Relaxed surfaces of La2NiSi (Amm2)

Miller indices refer to the conventional cell with roughly a = 4.2 Å, b = 4.5 Å, c = 10.3 Å. A slab's termination, or an adsorbate's site, needn't be the most stable one. Unless it was free, the lattice is the bulk crystal's, which may come from another functional.

A (001) slab (4 La, 2 Ni and 2 Si atoms), relaxed in r2SCAN with the first 4 atoms held:
8
Lattice="4.2322 0 0 0 4.6304 0 0 0 23.5864" pbc="T T F"
La 0 0 6.762
Si 2.116 2.315 7.579
Ni 0 2.315 8.617
La 2.116 0 9.579
La 0 2.315 11.519
Si 2.116 0 12.626
Ni 0 0 13.507
La 2.116 2.315 14.516

A (001) slab with S added as an adsorbate (8 La, 4 Ni, 1 S and 4 Si atoms), relaxed in r2SCAN with the first 8 atoms held:
17
Lattice="4.2322 4.6304 0 -4.2322 4.6304 0 0 0 23.5864" pbc="T T F"
La 0 0 6.762
La 0 4.63 6.762
Si -2.116 2.315 7.579
Si 2.116 2.315 7.579
Ni 0 2.315 8.617
Ni 0 6.946 8.617
La -2.116 4.63 9.579
La 2.116 4.63 9.579
La 0 2.288 11.449
La 0 7.047 11.533
Si -2.226 4.766 12.607
Si 2.226 4.766 12.607
Ni 0 4.543 13.208
Ni 0 9.044 13.66
La -2.117 2.475 14.659
La 2.117 2.475 14.659
S 0 4.453 15.434
